Relaxed surfaces of Ba3Sb2O (Pbam)

Miller indices refer to the conventional cell with roughly a = 12.4 Å, b = 12.6 Å, c = 5.1 Å. A slab's termination, or an adsorbate's site, needn't be the most stable one. Unless it was free, the lattice is the bulk crystal's, which may come from another functional.

A (221) slab (48 Ba, 16 O and 32 Sb atoms), relaxed in r2SCAN+rVV10 with the first 40 atoms held:
96
Lattice="16.0774 0 0 6.4371 14.9356 0 0 0 28.707" pbc="T T F"
Ba 17.401 3.224 11.974
Sb 14.584 13.873 12.011
Ba 6.567 7.781 12.115
Sb 10.169 8.362 12.074
Ba 11.387 0.652 12.325
Ba 13.137 10.452 12.361
Ba 13.607 3.836 12.571
Ba 16.931 11.258 12.644
Ba 5.568 4.071 12.716
Ba 8.893 11.493 12.79
Ba 9.362 4.877 13
Ba 11.112 14.678 13.036
Ba 15.932 7.548 13.246
Sb 12.33 6.967 13.286
Sb 7.915 1.456 13.35
Ba 21.176 12.105 13.386
Sb 19.405 8.823 13.511
Sb 7.51 14.899 13.575
O 15.076 9.841 13.846
O 12.244 2.207 14.114
O 7.037 11.045 14.593
O 4.205 3.41 14.861
Sb 18.208 13.288 15.132
Sb 15.954 4.428 15.196
Ba 14.182 1.147 15.321
Sb 6.951 6.285 15.421
Sb 11.366 11.796 15.357
Ba 3.348 5.704 15.461
Ba 9.919 8.375 15.707
Ba 14.606 13.51 15.671
Ba 10.388 1.759 15.917
Ba 13.713 9.181 15.991
Ba 2.349 1.993 16.063
Ba 5.674 9.415 16.136
Ba 6.143 2.799 16.346
Ba 7.894 12.6 16.382
Sb 9.111 4.889 16.633
Ba 12.714 5.47 16.592
Ba 17.957 10.027 16.733
Sb 11.133 14.314 16.696
O 10.405 7.52 8.526
O 14.23 14.414 8.549
Sb 2.336 3.016 8.611
Sb 6.215 8.617 8.583
Ba 9.765 9.74 8.72
Sb 13.338 10.434 8.847
Sb 11.716 1.011 8.852
Ba 15.979 12.788 8.868
Ba 14.735 2.644 9.044
Ba 8.731 5.991 9.065
Ba 12.112 13.561 9.231
Ba 5.062 5.375 9.287
Ba 16.67 5.901 9.313
Ba 20.052 13.225 9.34
Ba 8.197 1.529 9.618
Ba 12.502 7.077 9.636
Sb 15.605 9.072 9.909
Sb 11.257 3.619 9.953
Ba 19.172 9.596 9.996
Sb 4.51 1.99 10.151
Sb 6.596 10.992 10.161
Ba 8.408 14.379 10.155
O 18.392 11.928 10.394
O 15.408 4.384 10.699
O 7.022 5.492 11.105
O 10.205 13.173 11.218
Sb 14.964 0.448 11.737
Sb 2.999 6.484 11.835
Sb 16.282 6.768 16.872
Sb 20.394 12.804 16.97
O 9.076 0.079 17.489
O 12.259 7.759 17.602
O 3.873 8.867 18.008
O 0.888 1.324 18.313
Sb 12.685 2.26 18.546
Sb 14.771 11.262 18.556
Ba 17.31 13.808 18.552
Ba 16.186 3.655 18.711
Sb 3.676 4.179 18.798
Sb 8.024 9.633 18.754
Ba 6.779 6.174 19.071
Ba 11.083 11.723 19.089
Ba 15.306 0.027 19.367
Ba 18.688 7.35 19.394
Ba 14.219 7.877 19.42
Ba 13.606 14.627 19.476
Ba 10.55 7.26 19.642
Ba 20.623 10.608 19.663
Ba 3.302 0.464 19.839
Sb 5.943 2.818 19.86
Sb 7.564 12.24 19.855
Ba 9.516 3.512 19.987
Sb 13.066 4.635 20.124
Sb 16.944 10.236 20.096
O 8.875 5.732 20.181
O 11.488 13.773 20.158

A (221) slab (72 Ba, 24 O and 48 Sb atoms), relaxed in r2SCAN+rVV10 with the first 40 atoms held:
144
Lattice="16.0774 0 0 6.4371 14.9356 0 0 0 35.3997" pbc="T T F"
Ba 14.182 1.147 15.321
Sb 6.951 6.285 15.421
Sb 11.366 11.796 15.357
Ba 3.348 5.704 15.461
Ba 9.919 8.375 15.707
Ba 14.606 13.51 15.671
Ba 10.388 1.759 15.917
Ba 13.713 9.181 15.991
Ba 2.349 1.993 16.063
Ba 5.674 9.415 16.136
Ba 6.143 2.799 16.346
Ba 7.894 12.6 16.382
Sb 9.111 4.889 16.633
Ba 12.714 5.47 16.592
Ba 17.957 10.027 16.733
Sb 11.133 14.314 16.696
Sb 16.186 6.746 16.858
Sb 20.369 12.821 16.921
O 11.857 7.764 17.192
O 9.025 0.129 17.461
O 19.896 8.967 17.939
O 0.987 1.333 18.208
Sb 12.735 2.351 18.542
Sb 14.989 11.211 18.479
Sb 8.147 9.719 18.703
Ba 17.401 14.005 18.667
Ba 16.207 3.627 18.808
Sb 3.732 4.207 18.767
Ba 11.387 11.432 19.017
Ba 6.7 6.297 19.053
Ba 10.494 7.103 19.337
Ba 13.607 14.617 19.263
Ba 21.645 14.852 19.409
Ba 18.533 7.338 19.483
Ba 2.925 0.722 19.693
Ba 4.675 10.523 19.729
Ba 9.495 3.393 19.938
Sb 5.893 2.812 19.979
Sb 7.915 12.236 20.043
Ba 14.739 7.95 20.079
O 10.429 7.573 8.483
Sb 6.234 8.632 8.539
Sb 2.346 2.919 8.619
O 14.234 14.458 8.585
Ba 9.782 9.789 8.73
Ba 15.989 12.823 8.842
Sb 11.722 1.027 8.919
Sb 13.35 10.504 8.935
Ba 8.752 6.053 8.989
Ba 14.772 2.645 9.087
Ba 12.109 13.599 9.219
Ba 20.045 13.243 9.309
Ba 5.118 5.34 9.352
Ba 16.721 5.861 9.38
Ba 8.202 1.554 9.682
Ba 12.5 7.102 9.661
Sb 15.591 9.016 9.842
Sb 11.239 3.656 9.927
Ba 19.159 9.586 9.942
Sb 6.586 11.021 10.115
Sb 4.524 1.988 10.208
Ba 8.406 14.385 10.16
O 18.336 11.917 10.256
O 15.439 4.358 10.745
O 7.053 5.473 11.118
O 10.234 13.153 11.211
Sb 14.945 0.446 11.741
Sb 3.032 6.473 11.858
Ba 1.404 3.217 12.043
Ba 6.57 7.86 12.032
Sb 10.075 8.295 12.07
Sb 14.536 13.877 12.11
Ba 11.374 0.672 12.389
Ba 13.072 10.48 12.405
Ba 16.855 11.281 12.498
Ba 13.556 3.858 12.577
Ba 5.568 3.998 12.81
Ba 9.285 4.906 12.841
Ba 8.897 11.497 12.759
Ba 11.173 14.649 13.01
Ba 15.89 7.592 13.237
Sb 12.281 6.995 13.308
Sb 7.959 1.505 13.392
Ba 21.209 12.107 13.378
Sb 19.378 8.844 13.459
Sb 7.514 14.897 13.543
O 15.085 9.875 13.823
O 12.277 2.241 14.157
O 7.04 11.045 14.591
O 4.165 3.409 14.864
Sb 18.216 13.245 15.09
Sb 15.956 4.441 15.178
Sb 12.965 4.655 20.222
Sb 17.142 10.788 20.309
O 8.678 5.687 20.536
O 12.241 12.987 20.809
O 16.644 6.855 21.242
O 20.273 14.158 21.577
Sb 9.543 0.252 21.94
Sb 11.766 9.135 21.857
Sb 4.884 7.592 22.008
Ba 14.149 11.925 22.022
Sb 16.64 2.102 22.092
Ba 13.031 1.505 22.163
Ba 8.108 9.383 22.39
Ba 3.559 4.19 22.559
Ba 7.276 5.099 22.59
Ba 10.384 12.536 22.641
Ba 15.365 5.239 22.822
Ba 18.503 12.751 22.902
Ba 17.547 8.424 23.011
Ba 6.209 13.552 22.994
Sb 2.768 0.802 23.33
Sb 4.744 10.156 23.289
Ba 6.274 1.237 23.368
Ba 11.439 5.88 23.357
Sb 9.811 2.624 23.541
Sb 13.976 8.651 23.658
O 9.046 10.88 24.188
O 5.791 3.624 24.282
O 13.482 4.738 24.655
O 17.022 12.115 25.144
Sb 8.32 7.109 25.192
Ba 10.874 9.648 25.24
Sb 12.695 13.012 25.285
Sb 17.682 5.441 25.473
Ba 16.199 14.446 25.458
Sb 13.33 0.081 25.557
Ba 16.421 1.995 25.739
Ba 4.641 7.542 25.718
Ba 12.2 3.236 26.02
Ba 7.725 3.756 26.048
Ba 15.313 10.789 26.09
Ba 7.171 10.433 26.181
Ba 14.149 6.452 26.313
Ba 4.091 3.044 26.411
Sb 17.199 8.069 26.481
Sb 5.93 13.528 26.465
Ba 19.369 11.209 26.558
Ba 9.499 14.243 26.67
Sb 10.498 6.178 26.781
O 5.047 9.574 26.815
Sb 6.61 0.464 26.861
O 2.415 1.524 26.917

A (010) slab (12 Ba, 4 O and 8 Sb atoms), relaxed in r2SCAN+rVV10:
24
Lattice="5.0866 0 0 0 12.4495 0 0 0 28.2129" pbc="T T F"
Ba 2.543 9.033 8.021
O 0 9.619 8.375
Ba 0 12.009 8.968
Sb 2.543 6.064 9.67
Sb 2.543 1.405 10.468
Ba 0 8.385 10.835
Ba 0 3.995 11.009
Sb 2.543 11.027 11.163
Sb 2.543 6.526 12.486
Ba 0 0.436 13.092
O 0 2.906 13.302
Ba 2.543 3.292 13.864
Ba 2.543 9.517 14.349
O 0 9.131 14.911
Ba 0 6.661 15.121
Sb 2.543 0.301 15.727
Sb 2.543 4.802 17.05
Ba 0 10.219 17.204
Ba 0 2.16 17.377
Sb 2.543 7.63 17.745
Sb 2.543 12.289 18.543
Ba 0 5.784 19.245
O 0 3.394 19.838
Ba 2.543 2.808 20.192

A (301) slab (48 Ba, 16 O and 32 Sb atoms), relaxed in r2SCAN+rVV10:
96
Lattice="12.6892 0 0 0 19.6939 0 0 0 28.5557" pbc="T T F"
Sb 6.607 13.245 8.026
Ba 7.092 9.581 8.055
Ba 2.884 0.32 8.204
O 9.401 9.828 8.343
Ba 8.38 16.231 8.528
Ba 7.237 2.468 8.914
Sb 7.5 6.103 8.941
Ba 4.241 15.621 8.965
Sb 6.048 18.742 9.017
Ba 9.697 12.038 9.21
Sb 4.931 7.101 9.259
Ba 3.512 11.886 9.319
Ba 10.487 8.126 9.601
Sb 12.564 4.97 9.7
O 2.553 1.593 10.019
O 9.101 2.04 10.123
Sb 1.354 17.535 10.11
Sb 11.184 17.763 10.118
Ba 12.622 1.51 10.425
Sb 0.319 10.807 10.45
Ba 1.875 7.559 10.547
O 3.784 13.856 10.679
Ba 12.438 14.381 10.653
Ba 3.015 4.016 10.919
Ba 9.651 4.233 11.245
O 10.173 13.715 11.269
Sb 6.464 17.015 11.288
Sb 5.047 9.481 11.413
Ba 6.232 13.245 11.569
Ba 8.687 0.231 11.671
Sb 7.828 9.876 11.788
Ba 3.927 0.029 11.985
Ba 6.685 6.405 12.335
Sb 6.066 2.909 12.4
O 2.374 6.061 12.526
Ba 3.218 15.851 12.634
Sb 12.336 9.159 12.715
Ba 9.521 15.874 12.679
Ba 10.37 12.077 13.189
Ba 0.164 5.379 13.339
O 8.959 5.756 13.268
Ba 2.192 11.648 13.484
Ba 12.377 18.227 13.644
Sb 1.331 1.937 13.695
Sb 11.184 2.047 13.674
Sb 0.216 14.693 14.033
O 3.749 17.892 14.041
Ba 3.194 7.795 14.205
Ba 9.539 7.976 14.35
Sb 6.56 1.079 14.523
O 10.093 17.573 14.514
Sb 4.84 13.725 14.882
Sb 7.676 13.835 14.861
Ba 6.032 17.239 14.911
Ba 8.536 4.124 15.072
Ba 6.509 10.392 15.217
O 2.615 10.015 15.288
Ba 4.025 3.695 15.366
Sb 5.992 6.612 15.841
Ba 3.176 19.591 15.877
Ba 9.562 19.614 15.922
O 8.719 9.71 16.029
Ba 0.34 9.367 16.221
Sb 12.411 12.863 16.155
Ba 10.272 15.742 16.571
Sb 1.484 5.896 16.767
Ba 2.342 15.541 16.884
Ba 12.576 2.526 16.987
Sb 11.392 6.291 17.142
O 3.829 2.056 17.286
Ba 3.306 11.538 17.311
Sb 0.12 18.45 17.267
Ba 9.359 11.756 17.636
Ba 6.094 1.391 17.902
O 10.128 1.915 17.877
Ba 8.22 8.212 18.009
Sb 6.664 4.965 18.106
Ba 6.278 14.261 18.131
O 2.756 13.732 18.433
Sb 4.839 17.702 18.438
Sb 7.699 17.93 18.446
O 8.897 14.179 18.537
Sb 6.219 10.801 18.856
Ba 4.143 7.645 18.955
Ba 9.856 3.886 19.236
Ba 3.353 3.733 19.346
Sb 11.276 8.67 19.296
Sb 12.392 16.723 19.539
Ba 10.586 0.15 19.591
Sb 1.156 9.668 19.615
Ba 0.893 13.303 19.642
Ba 2.035 19.234 20.028
O 3.057 5.944 20.213
Ba 9.229 15.451 20.352
Sb 0.262 2.526 20.53
Ba 0.747 6.19 20.501

A (301) slab (72 Ba, 24 O and 48 Sb atoms), relaxed in r2SCAN+rVV10:
144
Lattice="12.6892 0 0 0 19.6939 0 0 0 34.9867" pbc="T T F"
Ba 7.131 9.609 8.03
Sb 6.621 13.226 8.074
Ba 2.893 0.239 8.181
O 9.44 9.845 8.386
Ba 8.402 16.215 8.501
Sb 7.461 6.147 8.845
Ba 7.16 2.473 8.881
Ba 4.274 15.598 8.998
Sb 6.071 18.711 8.995
Sb 4.908 7.183 9.205
Ba 9.723 12.061 9.221
Ba 3.522 11.873 9.42
Sb 12.578 5.022 9.678
Ba 10.483 8.14 9.674
O 2.538 1.612 9.912
O 9.056 2.043 10.028
Sb 11.238 17.744 10.034
Sb 1.406 17.486 10.17
Ba 12.642 1.538 10.333
Ba 1.89 7.571 10.596
Sb 0.322 10.815 10.603
Ba 12.471 14.365 10.651
O 3.848 13.857 10.757
Ba 3.01 4.007 10.884
Ba 9.635 4.244 11.126
O 10.197 13.723 11.287
Sb 6.507 17.002 11.273
Sb 5.027 9.504 11.508
Ba 8.703 0.242 11.609
Ba 6.26 13.253 11.64
Sb 7.813 9.921 11.8
Ba 3.962 19.684 11.98
Ba 6.616 6.381 12.242
Sb 6.053 2.883 12.344
O 2.41 6.08 12.552
Ba 9.56 15.896 12.629
Ba 3.287 15.794 12.706
Sb 12.372 9.12 12.843
O 8.91 5.768 13.104
Ba 10.402 12.063 13.177
Ba 0.164 5.334 13.337
Sb 11.214 2.026 13.532
Sb 1.372 1.953 13.621
Ba 12.477 18.292 13.56
Ba 2.149 11.595 13.685
Sb 0.257 14.697 14.019
O 3.793 17.91 13.994
Ba 3.04 7.836 14.278
Ba 9.482 7.938 14.265
O 10.203 17.586 14.436
Sb 6.6 1.095 14.499
Ba 8.569 4.115 14.928
Ba 6.069 17.252 14.882
Sb 7.736 13.891 14.962
Sb 4.896 13.652 15.106
Ba 6.573 10.353 15.222
Ba 4.105 3.735 15.303
O 2.442 10.033 15.616
Sb 6.05 6.811 15.687
Ba 9.612 0.031 15.893
Ba 3.273 19.685 15.858
O 8.799 9.73 16.123
Sb 12.387 12.904 16.142
Ba 10.464 16.005 16.385
Ba 0.2 9.321 16.541
Sb 11.252 6.023 16.668
Sb 1.41 5.89 16.812
Ba 12.459 2.529 16.893
Ba 2.193 15.545 16.947
Sb 0.249 18.616 17.154
O 3.839 2.148 17.252
Ba 3.029 11.772 17.503
Ba 9.373 11.882 17.484
O 10.184 1.812 17.735
Sb 6.594 5.038 17.832
Ba 8.538 8.109 18.04
Ba 6.115 1.431 18.094
Sb 7.755 17.765 18.174
Sb 4.907 17.631 18.318
Ba 6.544 14.333 18.446
Ba 4.119 7.649 18.602
Sb 6.042 10.75 18.845
O 2.454 13.924 18.864
Ba 3.267 3.93 19.094
Ba 9.618 3.969 19.128
Sb 12.394 16.844 19.3
O 8.787 13.621 19.37
Ba 10.449 0.225 19.684
Ba 0.229 13.301 19.765
Sb 11.24 10.002 19.881
Sb 1.392 9.763 20.025
Ba 12.413 6.402 20.105
Ba 2.225 19.539 20.058
Sb 0.255 2.865 20.488
O 3.859 6.068 20.551
Ba 3.137 15.716 20.722
Ba 9.385 15.818 20.708
O 10.138 5.744 20.992
Sb 6.601 8.957 20.968
Ba 8.493 12.059 21.301
Sb 7.717 2.007 21.366
Ba 6.132 5.362 21.426
Sb 4.87 1.934 21.455
Ba 6.509 18.32 21.65
Ba 4.058 11.591 21.81
O 2.565 17.886 21.882
Sb 6.027 14.534 22.144
Ba 9.632 7.86 22.281
Ba 3.216 7.758 22.358
O 8.755 17.574 22.435
Sb 12.398 1.077 22.643
Ba 0.271 17.273 22.745
Ba 10.306 3.97 23.007
Sb 1.469 13.733 23.187
Ba 12.604 10.401 23.347
Ba 2.359 3.718 23.378
Sb 11.371 14.15 23.479
Sb 0.162 6.652 23.714
O 3.853 9.931 23.7
Ba 3.29 19.41 23.861
Ba 9.355 19.647 24.102
O 10.192 9.797 24.23
Ba 6.126 9.289 24.336
Sb 6.666 12.839 24.383
Ba 8.235 16.083 24.39
Ba 6.297 2.422 24.653
Sb 7.75 6.168 24.817
O 2.712 1.917 24.958
Sb 4.893 5.91 24.953
O 8.882 2.348 25.075
Ba 4.138 15.514 25.313
Sb 6.233 18.632 25.309
Ba 9.867 11.781 25.566
Ba 3.378 11.593 25.765
Sb 11.253 16.471 25.781
Sb 12.416 4.943 25.992
Ba 10.618 8.056 25.989
Ba 0.815 1.487 26.105
Sb 1.116 17.507 26.142
Ba 2.057 7.44 26.486
O 3.096 13.809 26.601
Ba 9.238 3.721 26.805
Sb 0.276 10.428 26.913
Ba 0.786 14.045 26.957

A (110) slab (24 Ba, 8 O and 16 Sb atoms), relaxed in r2SCAN+rVV10 with the first 24 atoms held:
48
Lattice="5.0866 0 0 0 17.7766 0 0 0 32.6766" pbc="T T F"
Ba 0 0.98 12.296
Ba 0 10.371 12.809
Sb 2.543 7.767 12.906
Sb 2.543 16.265 13.288
O 0 4.786 13.775
Ba 2.543 4.156 13.947
Ba 2.543 12.943 14.239
O 0 12.313 14.411
Sb 2.543 0.833 14.897
Sb 2.543 9.331 15.28
Ba 0 6.727 15.377
Ba 0 16.119 15.89
Ba 0 11.471 16.787
Ba 0 2.299 17.065
Sb 2.543 4.931 17.433
Sb 2.543 14.03 17.647
O 0 17.684 17.862
Ba 2.543 17.5 18.488
Ba 2.543 8.318 18.584
O 0 8.134 19.21
Sb 2.543 11.788 19.426
Sb 2.543 3.11 19.64
Ba 0 5.742 20.007
Ba 0 14.347 20.286
Ba 0 3.054 8.307
Ba 0 11.611 8.508
Sb 2.543 13.959 8.569
Sb 2.543 5.227 8.817
O 0 9.375 9.315
Ba 2.543 8.783 9.558
Ba 2.543 17.263 9.64
O 0 17.329 10.252
Sb 2.543 2.981 10.596
Sb 2.543 12.262 10.887
Ba 0 14.812 11.079
Ba 0 5.737 11.459
Ba 0 9.689 21.193
Ba 0 1.306 21.562
Sb 2.543 16.467 21.705
Sb 2.543 7.226 21.969
O 0 13.634 22.788
Ba 2.543 12.784 22.909
Ba 2.543 3.98 23.314
O 0 4.56 23.535
Sb 2.543 9.428 23.775
Sb 2.543 0.438 23.957
Ba 0 15.789 24.003
Ba 0 6.897 24.231

A (121) slab (36 Ba, 12 O and 24 Sb atoms), relaxed in r2SCAN+rVV10 with the first 24 atoms held:
72
Lattice="13.4486 0 0 3.8477 15.802 0 0 0 25.9702" pbc="T T F"
Sb 8.016 15.189 11.681
Ba 6.095 12.034 11.783
Ba 13.381 2.636 11.937
Ba 15.537 14.936 11.898
Sb 4.939 8.492 11.988
Ba 15.431 10.506 11.978
Sb 12.626 12.705 12.183
Ba 1.75 6.648 12.418
O 8.412 11.257 12.386
O 6.951 3.244 12.538
Ba 11.857 9.069 12.515
Sb 9.271 6.514 12.724
Sb 11.854 5.446 13.246
O 14.175 8.717 13.432
Ba 9.268 2.892 13.456
O 12.713 0.703 13.584
Ba 5.927 5.312 13.552
Sb 12.348 15.058 13.787
Ba 5.694 1.455 13.992
Sb 2.738 3.468 13.982
Ba 7.745 9.325 14.034
Ba 9.436 12.827 14.072
Ba 5.43 15.729 14.187
Sb 3.509 12.573 14.289
Sb 4.315 2.409 7.547
Ba 8.268 14.645 8.016
Ba 0.486 1.791 8.185
Ba 2.188 5.171 8.232
Sb 6.651 11.276 8.305
Ba 3.891 13.192 8.295
Sb 14.84 15.503 8.446
Ba 3.727 9.409 8.737
Ba 13.523 12.033 8.806
O 10.376 13.896 8.874
Sb 11.392 9.214 8.976
O 8.724 5.79 9.16
Sb 13.915 8.066 9.374
O 15.919 11.513 9.395
Ba 11.048 5.657 9.617
Ba 7.872 7.98 9.577
O 1.248 3.517 9.746
Ba 7.367 3.947 9.837
Sb 10.546 2.088 9.896
Sb 4.721 6.27 10.2
Ba 9.597 11.889 10.197
Ba 11.503 15.517 10.163
Sb 5.429 15.368 10.5
Ba 3.535 2.687 10.713
Ba 4.142 9.273 15.257
Sb 6.096 12.395 15.47
Ba 11.528 0.071 15.774
Sb 2.956 5.69 15.77
Ba 13.471 12.246 15.807
Ba 13.759 8.014 16.133
Sb 10.579 9.873 16.074
O 6.429 8.443 16.225
Ba 13.254 3.981 16.394
Ba 10.077 6.304 16.353
O 5.206 0.448 16.575
Sb 7.211 3.895 16.596
O 12.402 6.171 16.81
Sb 9.733 2.746 16.994
O 14.598 13.866 17.096
Ba 3.95 2.552 17.234
Ba 11.451 15.729 17.164
Sb 10.133 12.26 17.524
Sb 1.026 0.685 17.665
Ba 5.489 6.79 17.738
Ba 7.634 14.57 17.675
Ba 7.191 10.169 17.785
Ba 3.257 13.118 17.955
Sb 3.362 9.552 18.423

A (221) slab (48 Ba, 16 O and 32 Sb atoms), relaxed in r2SCAN+rVV10 with the first 48 atoms held:
96
Lattice="16.0774 0 0 6.4371 14.9356 0 0 0 31.1196" pbc="T T F"
O 10.255 13.122 12.453
O 7.424 5.488 12.721
Sb 14.989 0.43 12.992
Sb 3.095 6.506 13.055
Ba 17.401 3.224 13.18
Sb 14.584 13.873 13.217
Ba 6.567 7.781 13.321
Sb 10.169 8.362 13.281
Ba 11.387 0.652 13.531
Ba 13.137 10.452 13.567
Ba 13.607 3.836 13.777
Ba 5.568 4.071 13.923
Ba 16.931 11.258 13.851
Ba 8.893 11.493 13.996
Ba 9.362 4.877 14.206
Ba 11.112 14.678 14.242
Sb 12.33 6.967 14.493
Ba 15.932 7.548 14.452
Sb 7.915 1.456 14.556
Ba 21.176 12.105 14.593
Sb 19.405 8.823 14.718
Sb 7.51 14.899 14.781
O 15.076 9.841 15.052
O 12.244 2.207 15.321
O 7.037 11.045 15.799
O 4.205 3.41 16.068
Sb 18.208 13.288 16.339
Sb 15.954 4.428 16.402
Ba 14.182 1.147 16.527
Sb 6.951 6.285 16.627
Sb 11.366 11.796 16.563
Ba 3.348 5.704 16.668
Ba 9.919 8.375 16.913
Ba 14.606 13.51 16.877
Ba 10.388 1.759 17.123
Ba 13.713 9.181 17.197
Ba 2.349 1.993 17.269
Ba 5.674 9.415 17.343
Ba 6.143 2.799 17.553
Ba 7.894 12.6 17.589
Sb 9.111 4.889 17.839
Ba 12.714 5.47 17.798
Ba 17.957 10.027 17.939
Sb 11.133 14.314 17.903
Sb 16.186 6.746 18.064
Sb 20.369 12.821 18.127
O 11.857 7.764 18.398
O 9.025 0.129 18.667
Ba 5.194 1.816 8.228
O 6.67 0.476 9.33
Sb 1.995 2.252 9.44
Sb 6.251 8.777 9.734
O 10.272 7.419 9.768
Ba 9.7 9.653 9.905
Sb 11.54 0.868 10.026
Sb 13.434 10.482 10.068
Ba 16.254 12.534 10.244
Ba 14.615 2.604 10.252
Ba 8.427 5.984 10.417
Ba 17.001 5.726 10.495
Ba 20.126 13.193 10.516
Ba 12.062 13.521 10.666
Ba 12.39 7.014 10.815
Ba 8.106 1.64 10.964
Sb 15.665 8.929 11.002
Sb 11.189 3.522 11.122
Ba 19.269 9.489 11.2
Sb 4.142 2.217 11.402
Sb 6.599 11.039 11.445
Ba 8.289 14.236 11.388
O 18.324 11.892 11.458
O 15.524 4.313 11.807
O 19.834 8.939 19.313
O 0.957 1.36 19.661
Sb 12.682 2.213 19.675
Sb 15.139 11.035 19.718
Ba 17.429 13.951 19.732
Ba 16.089 3.763 19.92
Sb 8.091 9.73 19.998
Sb 3.616 4.322 20.118
Ba 11.174 11.611 20.155
Ba 6.89 6.238 20.305
Ba 13.656 14.666 20.453
Ba 15.232 0.058 20.604
Ba 18.357 7.526 20.624
Ba 10.854 7.268 20.702
Ba 3.027 0.718 20.875
Ba 4.666 10.648 20.868
Sb 5.847 2.769 21.051
Sb 7.741 12.383 21.094
Ba 9.581 3.598 21.215
Sb 13.03 4.475 21.386
O 9.009 5.833 21.351
Sb 17.285 10.999 21.68
O 12.61 12.776 21.79
Ba 14.087 11.436 22.892

A (211) slab (36 Ba, 12 O and 24 Sb atoms), relaxed in r2SCAN+rVV10 with the first 24 atoms held:
72
Lattice="13.6708 0 0 -3.7852 15.6255 0 0 0 26.6746" pbc="T T F"
Ba 4.181 2.527 11.662
Sb 1.729 5.267 11.789
Sb 4.371 6.146 12.452
Ba 1.919 8.886 12.579
O 6.284 2.155 13.002
Ba 11.927 5.915 12.99
Sb 1.411 12.469 13.045
Ba -0.023 2.428 13.061
Ba -1.659 10.302 13.143
Sb 9.193 8.306 13.239
O 5.706 10.286 13.422
Ba 7.808 11.677 13.425
Sb 5.726 14.745 13.489
Ba -1.831 14.165 13.566
Ba 6.038 0.101 14.436
Sb 8.367 15.146 14.514
Ba 10.07 2.589 14.578
O 12.173 3.98 14.581
Sb 8.686 5.96 14.763
Ba 5.867 3.963 14.859
Ba 4.23 11.838 14.941
Sb 2.797 1.797 14.958
Ba 5.951 8.351 15.013
O -2.076 12.111 15.001
Ba 2.653 15.503 7.891
Sb 3.624 2.067 8.216
Sb 6.166 3.236 8.658
Ba 4.934 6.518 8.879
Sb 3.05 9.668 9.112
Ba 0.224 3.157 9.279
Ba -2.038 15.124 9.315
Sb 11.162 5.539 9.453
Ba 0.3 7.572 9.51
O 4.279 15.011 9.468
Ba 9.168 8.622 9.59
Sb 7.682 11.882 9.735
O 7.077 7.376 9.804
Ba 0.165 11.333 9.941
O 0.257 0.999 10.476
Ba 4.305 12.896 10.562
Sb 10.339 12.174 10.691
Ba 7.992 15.268 10.803
Sb 10.736 3.173 10.954
Ba 7.828 1.266 11.129
Sb 0.89 14.593 11.1
Ba 7.849 5.406 11.217
O -0.19 9.226 11.21
Ba 5.792 9.215 11.182
Ba 2.167 5.394 15.407
Sb -0.18 8.255 15.552
Ba 0.04 11.783 16.134
Sb 2.476 9.043 16.295
O 4.34 5.039 16.769
Ba 9.976 8.592 16.811
Sb -0.545 15.262 16.858
Ba 12.066 5.198 17.009
Sb 7.206 11.016 17.077
Ba 10.077 13 17.088
Sb 7.518 1.99 17.243
Ba 6.46 14.614 17.364
Ba -0.159 1.295 17.538
O 3.763 13.095 17.601
Ba 4.056 2.886 18.02
O 10.318 6.607 18.01
O 8.825 14.749 17.977
Sb 10.139 2.374 18.236
Ba 8.393 5.447 18.441
Ba 3.753 6.652 18.489
Sb 6.686 8.599 18.519
Ba 2.489 14.79 18.554
Ba 4.231 11.01 18.717
Sb 1.212 4.351 18.857

A (120) slab (24 Ba, 8 O and 16 Sb atoms), relaxed in r2SCAN+rVV10:
48
Lattice="5.0866 0 0 0 27.946 0 0 0 26.3257" pbc="T T F"
Sb 2.543 22.518 8.129
Ba 2.543 4.033 8.689
Ba 0 10.107 8.699
Ba 0 15.277 8.699
Sb 2.543 7.584 8.751
Ba 2.543 18.619 8.798
Sb 2.543 0.099 9.049
Ba 0 25.35 9.113
O 0 17.799 9.165
Sb 2.543 12.828 9.288
O 0 3.942 9.493
Ba 0 21.499 9.98
Ba 0 1.937 10.946
Ba 0 6.032 10.911
O 0 23.732 11.025
O 0 10.188 11.128
Sb 2.543 15.116 11.062
Ba 2.543 9.481 11.599
Ba 2.543 23.774 11.683
Sb 2.543 27.277 11.746
Ba 0 17.554 11.806
Ba 0 12.466 12.043
Sb 2.543 20.137 11.994
Sb 2.543 4.02 12.629
Sb 2.543 6.641 13.696
Sb 2.543 18.47 14.331
Ba 0 26.141 14.283
Ba 0 21.053 14.52
Sb 2.543 11.33 14.58
Ba 2.543 14.833 14.642
Ba 2.543 1.18 14.727
O 0 0.473 15.197
O 0 14.875 15.301
Sb 2.543 23.491 15.263
Ba 0 4.629 15.415
Ba 0 8.724 15.379
Ba 0 17.108 16.345
O 0 6.719 16.832
Sb 2.543 25.779 17.038
Ba 0 13.257 17.213
O 0 20.808 17.161
Sb 2.543 10.562 17.277
Ba 2.543 19.988 17.528
Ba 0 0.554 17.627
Sb 2.543 3.077 17.575
Ba 2.543 6.628 17.637
Ba 0 23.33 17.627
Sb 2.543 16.089 18.196

A (120) slab (24 Ba, 8 O and 16 Sb atoms), relaxed in r2SCAN+rVV10:
48
Lattice="5.0866 0 0 0 27.946 0 0 0 26.3257" pbc="T T F"
Sb 2.543 22.505 8.12
Ba 2.543 4.036 8.685
Ba 0 10.078 8.695
Ba 0 15.268 8.711
Sb 2.543 7.572 8.769
Ba 2.543 18.607 8.798
Ba 0 25.283 9.048
Sb 2.543 0.066 9.058
O 0 17.797 9.168
Sb 2.543 12.828 9.294
O 0 3.933 9.486
Ba 0 21.481 9.963
Ba 0 6.034 10.905
Ba 0 1.948 10.953
O 0 23.725 10.992
O 0 10.179 11.126
Sb 2.543 15.116 11.076
Ba 2.543 9.478 11.592
Ba 2.543 23.778 11.67
Ba 0 17.558 11.81
Sb 2.543 27.288 11.755
Ba 0 12.462 12.023
Sb 2.543 20.134 11.993
Sb 2.543 4.018 12.63
Sb 2.543 6.643 13.696
Sb 2.543 18.473 14.333
Ba 0 26.145 14.302
Ba 0 21.049 14.516
Sb 2.543 11.319 14.57
Ba 2.543 1.183 14.733
Ba 2.543 14.829 14.655
O 0 0.482 15.2
Sb 2.543 23.491 15.25
O 0 14.882 15.334
Ba 0 4.627 15.421
Ba 0 8.713 15.373
Ba 0 17.126 16.362
O 0 6.728 16.839
Sb 2.543 25.779 17.032
O 0 20.81 17.158
Sb 2.543 10.595 17.268
Ba 0 13.323 17.277
Ba 2.543 20 17.528
Ba 0 0.583 17.63
Sb 2.543 3.089 17.556
Ba 2.543 6.625 17.64
Ba 0 23.339 17.615
Sb 2.543 16.102 18.206
